Relaxed structures: Ti2Zn5Sn

In Ti2Zn5Sn, one Zn atom in 20 (site 3 of 3) was replaced by Ag or Cd. All runs used one cell of 32 atoms, in which the atoms and the lattice relaxed.

Ti2Zn5Sn (Pbam), relaxed in HISS:
{"group": "Pbam", "cell": {"a": 5.652, "b": 11.267, "c": 3.928}, "sites": [["Sn", "2d", 0, 0.5, 0.5], ["Ti", "4g", 0.2415, 0.3767, 0], ["Zn", "2b", 0, 0, 0.5], ["Zn", "4g", 0.2284, 0.1339, 0], ["Zn", "4h", 0.0108, 0.7574, 0.5]]}

Ag substituting for Zn (site 3 of 3) in Ti2Zn5Sn (Pbam), 1 in 20, relaxed in r2SCAN:
32
Lattice="-5.6567 -0.0167 -3.9482 5.6567 0.0167 -3.9482 -0.0334 -11.2423 0" pbc="T T T"
Sn -2.822 -11.227 -5.922
Zn -0.008 -11.232 -5.922
Zn -0.054 -8.514 -5.922
Zn 2.769 -8.341 -5.922
Sn -0.042 -5.617 -5.922
Zn 2.782 -5.629 -5.922
Zn -2.804 -2.917 -5.922
Ag 0.043 -2.737 -5.922
Ti 4.196 -9.829 -3.957
Ti 4.211 -4.245 -3.986
Zn -4.168 -4.128 -3.957
Zn 4.365 -1.493 -3.965
Ti -4.175 -1.378 -3.997
Ti -1.461 -9.846 -3.939
Zn -4.375 -9.75 -3.949
Zn 1.282 -9.733 -3.947
Zn -1.558 -7.132 -3.947
Zn 4.098 -7.115 -3.949
Ti -4.302 -7.03 -3.948
Ti 1.355 -7.013 -3.948
Ti -1.446 -4.262 -3.91
Zn 1.489 -4.112 -3.939
Zn -1.292 -1.509 -3.932
Ti 1.481 -1.361 -3.899
Zn -0.021 -11.233 -1.974
Zn -0.053 -8.516 -1.974
Zn 2.776 -8.333 -1.974
Sn -0.028 -5.633 -1.974
Zn 2.798 -5.62 -1.974
Zn -2.809 -2.897 -1.974
Zn 0.029 -2.726 -1.974
Sn -2.822 -0.009 -1.974

Ag substituting for Zn (site 3 of 3) in Ti2Zn5Sn (Pbam), 1 in 20, relaxed in PBEsol:
32
Lattice="-5.6174 -0.0149 -3.9226 5.6174 0.0149 -3.9226 -0.0298 -11.1706 0" pbc="T T T"
Sn -2.8 -11.155 -5.884
Zn -0.006 -11.164 -5.884
Zn -0.049 -8.46 -5.884
Zn 2.755 -8.289 -5.884
Sn -0.039 -5.58 -5.884
Zn 2.766 -5.593 -5.884
Zn -2.784 -2.896 -5.884
Ag 0.039 -2.722 -5.884
Ti 4.184 -4.219 -3.959
Ti -4.148 -1.368 -3.969
Ti -1.448 -9.783 -3.914
Ti 4.169 -9.768 -3.931
Zn -4.339 -9.688 -3.924
Zn 1.278 -9.673 -3.922
Zn -1.542 -7.083 -3.922
Zn 4.075 -7.069 -3.924
Ti -4.27 -6.984 -3.922
Ti 1.348 -6.969 -3.923
Ti -1.434 -4.234 -3.886
Zn -4.14 -4.101 -3.931
Zn 1.477 -4.086 -3.915
Zn -1.285 -1.498 -3.907
Zn 4.332 -1.483 -3.938
Ti 1.469 -1.353 -3.876
Zn -0.017 -11.162 -1.961
Zn -0.047 -8.462 -1.961
Zn 2.761 -8.281 -1.961
Sn -0.025 -5.596 -1.961
Zn 2.781 -5.585 -1.961
Zn -2.793 -2.877 -1.961
Zn 0.026 -2.709 -1.961
Sn -2.802 -0.007 -1.961

Ag substituting for Zn (site 3 of 3) in Ti2Zn5Sn (Pbam), 1 in 20, relaxed in HSE06:
32
Lattice="-5.6988 -0.0178 -3.9618 5.6988 0.0178 -3.9618 -0.0355 -11.3282 0" pbc="T T T"
Sn -2.847 -11.313 -5.943
Zn -0.01 -11.321 -5.943
Zn -0.083 -8.573 -5.943
Zn 2.761 -8.409 -5.943
Sn -0.045 -5.656 -5.943
Zn 2.799 -5.672 -5.943
Zn -2.796 -2.935 -5.943
Ag 0.068 -2.759 -5.943
Ti -1.492 -9.934 -3.952
Ti 4.206 -9.917 -3.971
Zn -4.42 -9.82 -3.962
Zn 1.279 -9.802 -3.962
Zn -1.585 -7.192 -3.961
Zn 4.114 -7.174 -3.963
Ti -4.357 -7.072 -3.961
Ti 1.342 -7.054 -3.962
Ti 4.261 -4.29 -3.998
Zn -4.188 -4.156 -3.968
Zn 1.511 -4.138 -3.956
Zn -1.287 -1.528 -3.952
Zn 4.412 -1.51 -3.972
Ti -4.184 -1.377 -4.009
Ti -1.438 -4.307 -3.926
Ti 1.514 -1.359 -3.915
Zn -0.022 -11.32 -1.981
Zn -0.082 -8.577 -1.981
Zn 2.768 -8.4 -1.981
Sn -0.033 -5.674 -1.981
Zn 2.814 -5.664 -1.981
Zn -2.805 -2.919 -1.981
Zn 0.058 -2.748 -1.981
Sn -2.84 -0.01 -1.981

Ag substituting for Zn (site 3 of 3) in Ti2Zn5Sn (Pbam), 1 in 20, relaxed in HISS:
32
Lattice="-5.6738 -0.0199 -3.9416 5.6738 0.0199 -3.9416 -0.0396 -11.2842 0" pbc="T T T"
Sn -2.838 -11.271 -5.912
Zn -0.014 -11.273 -5.912
Zn -0.09 -8.542 -5.912
Zn 2.741 -8.374 -5.912
Zn 2.781 -5.651 -5.912
Sn -0.05 -5.634 -5.912
Zn -2.78 -2.93 -5.912
Ag 0.075 -2.744 -5.912
Ti 4.181 -9.876 -3.951
Ti 4.242 -4.272 -3.976
Zn 4.394 -1.502 -3.953
Ti -4.161 -1.373 -3.988
Ti -1.492 -9.896 -3.932
Zn -4.405 -9.782 -3.942
Zn 1.269 -9.762 -3.941
Zn -1.582 -7.167 -3.94
Zn 4.092 -7.147 -3.943
Ti -4.344 -7.046 -3.941
Ti 1.33 -7.026 -3.942
Ti -1.432 -4.292 -3.907
Zn -4.17 -4.142 -3.949
Zn 1.504 -4.122 -3.934
Zn -1.28 -1.521 -3.93
Ti 1.513 -1.353 -3.895
Zn -0.026 -11.275 -1.971
Zn -0.09 -8.545 -1.971
Zn 2.748 -8.366 -1.971
Sn -0.038 -5.651 -1.971
Zn 2.797 -5.642 -1.971
Zn -2.785 -2.912 -1.971
Zn 0.066 -2.733 -1.971
Sn -2.827 -0.011 -1.971

Cd substituting for Zn (site 3 of 3) in Ti2Zn5Sn (Pbam), 1 in 20, relaxed in r2SCAN:
32
Lattice="-5.6582 -0.0124 -3.956 5.6582 0.0124 -3.956 -0.0247 -11.273 0" pbc="T T T"
Sn -2.818 -11.265 -5.934
Sn 2.798 -11.252 -5.934
Zn -0.002 -11.213 -5.934
Zn -0.045 -8.542 -5.934
Zn 2.779 -8.361 -5.934
Sn -0.038 -5.682 -5.934
Zn 2.792 -5.638 -5.934
Cd 0.022 -2.729 -5.934
Ti 4.201 -9.857 -3.963
Zn -4.37 -9.768 -3.965
Ti -4.288 -7.051 -3.96
Zn 4.109 -7.143 -3.963
Ti 1.37 -7.039 -3.952
Ti 4.231 -4.259 -3.983
Zn -4.141 -4.159 -3.979
Zn 4.342 -1.478 -4.017
Ti -4.187 -1.38 -3.999
Ti -1.457 -9.87 -3.949
Zn 1.288 -9.756 -3.947
Zn -1.549 -7.155 -3.949
Ti -1.427 -4.271 -3.929
Zn 1.517 -4.147 -3.933
Zn -1.316 -1.491 -3.895
Ti 1.471 -1.367 -3.913
Zn -0.014 -11.256 -1.978
Zn -0.047 -8.541 -1.978
Zn 2.784 -8.361 -1.978
Sn -0.022 -5.654 -1.978
Zn 2.808 -5.643 -1.978
Zn -2.777 -2.906 -1.978
Zn 2.819 -2.914 -1.978
Zn 0.035 -2.74 -1.978

Cd substituting for Zn (site 3 of 3) in Ti2Zn5Sn (Pbam), 1 in 20, relaxed in PBEsol:
32
Lattice="-5.6189 -0.0111 -3.9309 5.6189 0.0111 -3.9309 -0.0221 -11.1982 0" pbc="T T T"
Sn -2.797 -11.191 -5.896
Sn 2.781 -11.177 -5.896
Zn -0.001 -11.142 -5.896
Zn -0.04 -8.485 -5.896
Zn 2.764 -8.307 -5.896
Sn -0.036 -5.644 -5.896
Zn 2.775 -5.6 -5.896
Cd 0.019 -2.712 -5.896
Ti 4.204 -4.231 -3.956
Zn -4.114 -4.132 -3.951
Zn 4.31 -1.468 -3.991
Ti -4.159 -1.37 -3.972
Ti -1.445 -9.804 -3.924
Ti 4.174 -9.793 -3.937
Zn -4.335 -9.705 -3.94
Zn 1.284 -9.694 -3.921
Zn -1.534 -7.105 -3.923
Zn 4.085 -7.094 -3.938
Ti -4.257 -7.003 -3.934
Ti 1.362 -6.992 -3.927
Ti -1.415 -4.242 -3.905
Zn 1.505 -4.12 -3.91
Zn -1.309 -1.479 -3.871
Ti 1.46 -1.359 -3.889
Zn -0.011 -11.183 -1.965
Zn -0.042 -8.484 -1.965
Zn 2.77 -8.307 -1.965
Sn -0.02 -5.615 -1.965
Zn 2.79 -5.606 -1.965
Zn -2.76 -2.885 -1.965
Zn 2.798 -2.894 -1.965
Zn 0.032 -2.723 -1.965

Cd substituting for Zn (site 3 of 3) in Ti2Zn5Sn (Pbam), 1 in 20, relaxed in HSE06:
32
Lattice="-5.6991 -0.0117 -3.9694 5.6991 0.0117 -3.9694 -0.0234 -11.3593 0" pbc="T T T"
Sn -2.843 -11.35 -5.954
Zn -0.004 -11.306 -5.954
Sn 2.822 -11.34 -5.954
Zn -0.071 -8.603 -5.954
Zn 2.773 -8.431 -5.954
Sn -0.035 -5.721 -5.954
Zn 2.816 -5.681 -5.954
Zn -2.827 -2.939 -5.954
Cd 0.049 -2.756 -5.954
Ti -1.485 -9.957 -3.963
Ti 4.214 -9.946 -3.976
Zn -4.412 -9.838 -3.976
Zn 1.287 -9.826 -3.962
Zn -1.57 -7.215 -3.963
Zn 4.129 -7.203 -3.976
Ti -4.338 -7.092 -3.973
Ti 1.361 -7.08 -3.966
Ti 4.283 -4.302 -3.993
Zn -4.156 -4.186 -3.991
Zn 4.385 -1.496 -4.022
Ti -4.2 -1.379 -4.008
Ti -1.416 -4.314 -3.946
Zn 1.543 -4.174 -3.948
Zn -1.314 -1.507 -3.916
Ti 1.499 -1.367 -3.931
Zn -0.013 -11.344 -1.985
Zn -0.072 -8.602 -1.985
Zn 2.779 -8.429 -1.985
Sn -0.021 -5.695 -1.985
Zn 2.83 -5.687 -1.985
Zn -2.773 -2.928 -1.985
Zn 0.061 -2.762 -1.985

Cd substituting for Zn (site 3 of 3) in Ti2Zn5Sn (Pbam), 1 in 20, relaxed in HISS:
32
Lattice="-5.673 -0.0123 -3.9489 5.673 0.0123 -3.9489 -0.0244 -11.3135 0" pbc="T T T"
Sn -2.831 -11.305 -5.923
Zn -0.005 -11.26 -5.923
Sn 2.808 -11.294 -5.923
Zn -0.078 -8.57 -5.923
Zn 2.754 -8.394 -5.923
Sn -0.036 -5.698 -5.923
Zn 2.802 -5.658 -5.923
Zn -2.808 -2.93 -5.923
Cd 0.055 -2.742 -5.923
Ti 4.19 -9.905 -3.955
Zn -4.395 -9.798 -3.955
Zn 4.107 -7.175 -3.955
Ti -4.323 -7.064 -3.952
Ti 4.267 -4.285 -3.972
Zn -4.136 -4.168 -3.971
Zn 4.367 -1.49 -4.002
Ti -4.176 -1.374 -3.987
Ti -1.483 -9.917 -3.943
Zn 1.278 -9.786 -3.942
Zn -1.566 -7.187 -3.942
Ti 1.35 -7.052 -3.946
Ti -1.406 -4.297 -3.926
Zn 1.537 -4.156 -3.926
Zn -1.306 -1.502 -3.896
Ti 1.497 -1.361 -3.91
Zn -0.015 -11.298 -1.974
Zn -0.079 -8.57 -1.974
Zn 2.76 -8.393 -1.974
Sn -0.022 -5.672 -1.974
Zn 2.816 -5.664 -1.974
Zn -2.755 -2.919 -1.974
Zn 0.068 -2.748 -1.974
